Relaxed structures: I4/mcm CuAl2(110) on R-3m Bi2Te2Se(0001)

3 cells of CuAl2(110) on 4 of Bi2Te2Se(0001), with [1-1-3] along [1-210]; the film is strained by +3.8% and +1.7% in the plane and −2.2% along its normal. The learned potential PET-MAD placed the film on the substrate, for up to three pairs of terminations. DFT then relaxed up to 6 Å on each side of the interface, with the rest of the substrate held and the rest of the film rigid, and the same atoms of each slab alone.

The interface (36 Al, 24 Bi, 18 Cu, 12 Se and 24 Te atoms), relaxed in r2SCAN+rVV10:
114
Lattice="8.6126 0 0 -4.3063 7.4588 0 0 0 56" pbc="T T F"
Te 0.008 0.005 7.524
Te 4.315 0.005 7.524
Te -2.145 3.734 7.524
Te 2.162 3.734 7.524
Bi 2.159 1.248 9.279
Bi 6.466 1.248 9.279
Bi 0.006 4.977 9.279
Bi 4.313 4.977 9.279
Se 0.005 2.49 11.13
Se 4.311 2.49 11.13
Se -2.148 6.219 11.13
Se 2.158 6.219 11.13
Bi 0 0 12.966
Bi 4.306 0 12.966
Bi -2.153 3.729 12.966
Bi 2.153 3.729 12.966
Te 2.153 1.243 14.725
Te 6.46 1.243 14.725
Te 0 4.973 14.725
Te 4.306 4.973 14.725
Te 0 2.486 17.829
Te 4.306 2.486 17.829
Te -2.153 6.216 17.829
Te 2.153 6.216 17.829
Bi 0 0 19.588
Bi 4.306 0 19.588
Bi -2.153 3.729 19.588
Bi 2.153 3.729 19.588
Se 2.153 1.243 21.435
Se 6.46 1.243 21.435
Se 0 4.973 21.435
Se 4.306 4.973 21.435
Bi 0 2.486 23.281
Bi 4.306 2.486 23.281
Bi -2.153 6.216 23.281
Bi 2.153 6.216 23.281
Te 0 0 25.04
Te 4.306 0 25.04
Te -2.153 3.729 25.04
Te 2.153 3.729 25.04
Te 2.153 1.243 28.144
Te 6.46 1.243 28.144
Te 0 4.973 28.144
Te 4.306 4.973 28.144
Bi 0 2.486 29.903
Bi 4.306 2.486 29.903
Bi -2.153 6.216 29.903
Bi 2.153 6.216 29.903
Se 2.187 3.736 31.718
Se 0.013 7.451 31.718
Se 8.598 0.001 31.775
Se 6.438 3.704 31.808
Bi 2.103 1.265 33.529
Bi -0.023 4.942 33.509
Bi 6.471 1.258 33.58
Bi 4.264 4.983 33.622
Te -0.015 2.485 35.335
Te -2.15 6.227 35.322
Te 4.29 2.49 35.508
Te 2.116 6.215 35.509
Al 7.224 0.15 37.926
Al 2.691 2.491 37.94
Al 5.918 2.453 37.936
Al 1.386 4.799 37.931
Al -1.471 4.99 37.968
Al -2.872 7.409 37.962
Al 4.322 4.962 39.308
Al -0.018 7.441 39.304
Al -0.008 2.469 39.457
Cu 4.302 2.474 39.892
Cu 2.151 6.2 39.882
Cu 2.148 1.23 40.025
Cu 6.457 3.708 40.038
Cu 0.004 4.958 40.017
Cu 4.291 7.441 40.032
Al 6.412 1.211 40.731
Al 2.19 3.731 40.734
Al -2.158 6.199 40.682
Al 3.646 1.183 42.049
Al 0.69 1.273 42.092
Al -0.693 3.667 42.09
Al 4.963 3.757 42.055
Al 3.596 6.113 42.057
Al 0.71 6.284 42.054
Al 6.46 1.224 43.416
Al 2.154 3.71 43.416
Al -2.152 6.196 43.416
Cu 2.155 1.225 44.126
Cu 4.308 2.469 44.126
Cu 6.461 3.711 44.126
Cu 0.002 4.955 44.126
Cu 2.155 6.198 44.126
Cu 4.308 7.441 44.126
Al 0.001 2.468 44.824
Al 4.307 4.954 44.824
Al 0.001 7.441 44.824
Al 7.159 0.011 46.163
Al 5.756 2.437 46.163
Al 2.853 2.497 46.163
Al 1.45 4.924 46.163
Al -1.453 4.983 46.163
Al -2.857 7.41 46.163
Al 0.002 2.465 47.59
Al 4.308 4.952 47.59
Al 0.002 7.438 47.59
Cu 2.157 1.222 48.238
Cu 4.307 2.466 48.239
Cu 6.463 3.709 48.238
Cu 0.001 4.952 48.239
Cu 2.157 6.195 48.238
Cu 4.307 7.439 48.239
Al 6.46 1.224 48.596
Al 2.154 3.71 48.596
Al -2.153 6.196 48.596

The strained slab of I4/mcm CuAl2(110) alone (36 Al and 18 Cu atoms), relaxed in r2SCAN+rVV10:
54
Lattice="8.6126 0 0 -4.3063 7.4588 0 0 0 24" pbc="T T F"
Al 7.124 0.013 6.632
Al 5.792 2.436 6.632
Al 2.818 2.498 6.632
Al 1.485 4.921 6.632
Al -1.488 4.984 6.632
Al -2.819 7.408 6.632
Al -0.001 2.467 8.045
Al 4.306 4.953 8.046
Al -0.001 7.439 8.04
Cu 2.152 1.224 8.735
Cu 4.306 2.467 8.718
Cu 6.459 3.71 8.735
Cu -0.001 4.952 8.718
Cu 2.153 6.196 8.733
Cu 4.306 7.439 8.717
Al 6.458 1.223 9.405
Al 2.152 3.71 9.405
Al -2.153 6.197 9.405
Al 3.623 1.166 10.801
Al 0.684 1.28 10.802
Al -0.684 3.652 10.802
Al 4.991 3.767 10.802
Al 3.622 6.139 10.801
Al 0.685 6.253 10.802
Al 6.46 1.221 12.149
Al 2.154 3.707 12.149
Al -2.152 6.193 12.149
Cu 2.155 1.222 12.858
Cu 4.308 2.466 12.858
Cu 6.461 3.709 12.858
Cu 0.002 4.952 12.858
Cu 2.155 6.195 12.858
Cu 4.308 7.438 12.858
Al 0.001 2.465 13.556
Al 4.307 4.951 13.556
Al 0.001 7.438 13.556
Al 7.159 0.008 14.895
Al 5.756 2.434 14.895
Al 2.853 2.494 14.895
Al 1.45 4.921 14.895
Al -1.453 4.98 14.895
Al -2.857 7.407 14.895
Al 0.002 2.462 16.322
Al 4.308 4.949 16.322
Al 0.002 7.435 16.322
Cu 2.157 1.22 16.971
Cu 4.307 2.463 16.971
Cu 6.463 3.706 16.971
Cu 0.001 4.949 16.971
Cu 2.157 6.192 16.971
Cu 4.307 7.436 16.971
Al 6.46 1.221 17.329
Al 2.154 3.707 17.329
Al -2.153 6.193 17.329

The interface (36 Al, 24 Bi, 18 Cu, 12 Se and 24 Te atoms), relaxed in r2SCAN+rVV10:
114
Lattice="8.6126 0 0 -4.3063 7.4588 0 0 0 56" pbc="T T F"
Te 0.008 0.005 7.514
Te 4.315 0.005 7.514
Te -2.145 3.734 7.514
Te 2.162 3.734 7.514
Bi 2.159 1.248 9.269
Bi 6.466 1.248 9.269
Bi 0.006 4.977 9.269
Bi 4.313 4.977 9.269
Se 0.005 2.49 11.12
Se 4.311 2.49 11.12
Se -2.148 6.219 11.12
Se 2.158 6.219 11.12
Bi 0 0 12.956
Bi 4.306 0 12.956
Bi -2.153 3.729 12.956
Bi 2.153 3.729 12.956
Te 2.153 1.243 14.715
Te 6.46 1.243 14.715
Te 0 4.973 14.715
Te 4.306 4.973 14.715
Te 0 2.486 17.819
Te 4.306 2.486 17.819
Te -2.153 6.216 17.819
Te 2.153 6.216 17.819
Bi 0 0 19.578
Bi 4.306 0 19.578
Bi -2.153 3.729 19.578
Bi 2.153 3.729 19.578
Se 2.153 1.243 21.424
Se 6.46 1.243 21.424
Se 0 4.973 21.424
Se 4.306 4.973 21.424
Bi 0 2.486 23.271
Bi 4.306 2.486 23.271
Bi -2.153 6.216 23.271
Bi 2.153 6.216 23.271
Te 0 0 25.03
Te 4.306 0 25.03
Te -2.153 3.729 25.03
Te 2.153 3.729 25.03
Te 2.153 1.243 28.134
Te 6.46 1.243 28.134
Te 0 4.973 28.134
Te 4.306 4.973 28.134
Bi 0 2.486 29.893
Bi 4.306 2.486 29.893
Bi -2.153 6.216 29.893
Bi 2.153 6.216 29.893
Se 4.339 0.003 31.716
Se 2.148 3.733 31.701
Se 8.608 0.002 31.774
Se 6.439 3.726 31.752
Bi 0.073 4.937 33.505
Bi 6.325 1.235 33.566
Bi 2.168 1.276 33.556
Bi 4.274 5.03 33.557
Te -0.001 2.476 35.278
Te -2.144 6.216 35.26
Te 4.273 2.543 35.537
Te 2.112 6.249 35.456
Al 0.864 3.476 37.803
Al -3.404 5.99 37.805
Al 5.193 0.995 37.882
Cu 5.185 3.513 38.229
Cu 0.885 5.963 38.205
Cu 3.051 7.215 38.216
Cu 0.888 0.988 38.291
Cu 3.012 2.259 38.253
Cu -1.261 4.718 38.295
Al -1.28 2.243 38.959
Al 3.04 4.735 38.966
Al -1.262 7.208 38.975
Al 4.5 2.2 40.331
Al 0.191 4.705 40.35
Al -2.72 4.771 40.348
Al 1.598 7.243 40.339
Al 1.563 2.296 40.354
Al -4.123 7.173 40.357
Al -1.272 2.246 41.714
Al 3.042 4.728 41.748
Al -1.266 7.219 41.712
Cu 0.885 1.006 42.421
Cu 3.048 2.24 42.406
Cu 5.194 3.485 42.406
Cu -1.269 4.734 42.424
Cu 0.887 5.973 42.412
Cu 3.035 7.221 42.416
Al 5.192 1.001 43.149
Al 0.886 3.487 43.149
Al -3.42 5.973 43.149
Al 2.352 0.948 44.486
Al -0.583 1.058 44.485
Al -1.954 3.434 44.486
Al 3.723 3.544 44.485
Al 2.352 5.921 44.486
Al -0.583 6.031 44.485
Al 5.188 1.003 45.868
Al 0.881 3.489 45.868
Al -3.425 5.976 45.868
Cu 0.882 1.004 46.547
Cu 3.035 2.246 46.548
Cu 5.189 3.49 46.547
Cu -1.271 4.732 46.548
Cu 0.882 5.976 46.547
Cu 3.035 7.218 46.548
Al -1.272 2.245 47.233
Al 3.034 4.731 47.233
Al -1.272 7.217 47.233
Al 4.499 2.195 48.624
Al 1.571 2.293 48.626
Al 0.192 4.681 48.624
Al -2.735 4.779 48.626
Al -4.114 7.167 48.624
Al 1.571 7.266 48.626

The strained slab of I4/mcm CuAl2(110) alone (36 Al and 18 Cu atoms), relaxed in r2SCAN+rVV10:
54
Lattice="8.6126 0 0 -4.3063 7.4588 0 0 0 24" pbc="T T F"
Al 5.187 1.013 6.543
Al 0.881 3.499 6.543
Al -3.426 5.985 6.543
Cu 0.881 1.013 6.969
Cu 3.034 2.256 6.985
Cu 5.187 3.499 6.969
Cu -1.273 4.742 6.985
Cu 0.881 5.985 6.969
Cu 3.034 7.228 6.985
Al -1.273 2.256 7.641
Al 3.034 4.742 7.641
Al -1.273 7.228 7.64
Al 4.491 2.224 9.054
Al 1.578 2.288 9.054
Al 0.185 4.71 9.054
Al -2.728 4.775 9.054
Al -4.122 7.197 9.054
Al 1.578 7.261 9.054
Al -1.272 2.256 10.444
Al 3.034 4.743 10.445
Al -1.272 7.229 10.444
Cu 0.881 1.013 11.118
Cu 3.035 2.256 11.122
Cu 5.188 3.5 11.118
Cu -1.272 4.743 11.122
Cu 0.881 5.986 11.118
Cu 3.035 7.229 11.122
Al 5.188 1.013 11.848
Al 0.882 3.499 11.848
Al -3.425 5.985 11.848
Al 2.348 0.96 13.185
Al -0.588 1.07 13.184
Al -1.959 3.446 13.185
Al 3.719 3.556 13.184
Al 2.347 5.932 13.185
Al -0.588 6.042 13.184
Al 5.183 1.015 14.567
Al 0.877 3.501 14.567
Al -3.429 5.987 14.567
Cu 0.878 1.015 15.245
Cu 3.03 2.258 15.247
Cu 5.184 3.502 15.245
Cu -1.276 4.744 15.247
Cu 0.878 5.988 15.245
Cu 3.031 7.23 15.247
Al -1.276 2.256 15.932
Al 3.03 4.743 15.932
Al -1.276 7.229 15.932
Al 4.494 2.207 17.323
Al 1.567 2.305 17.324
Al 0.188 4.693 17.323
Al -2.74 4.791 17.324
Al -4.118 7.179 17.323
Al 1.567 7.277 17.324
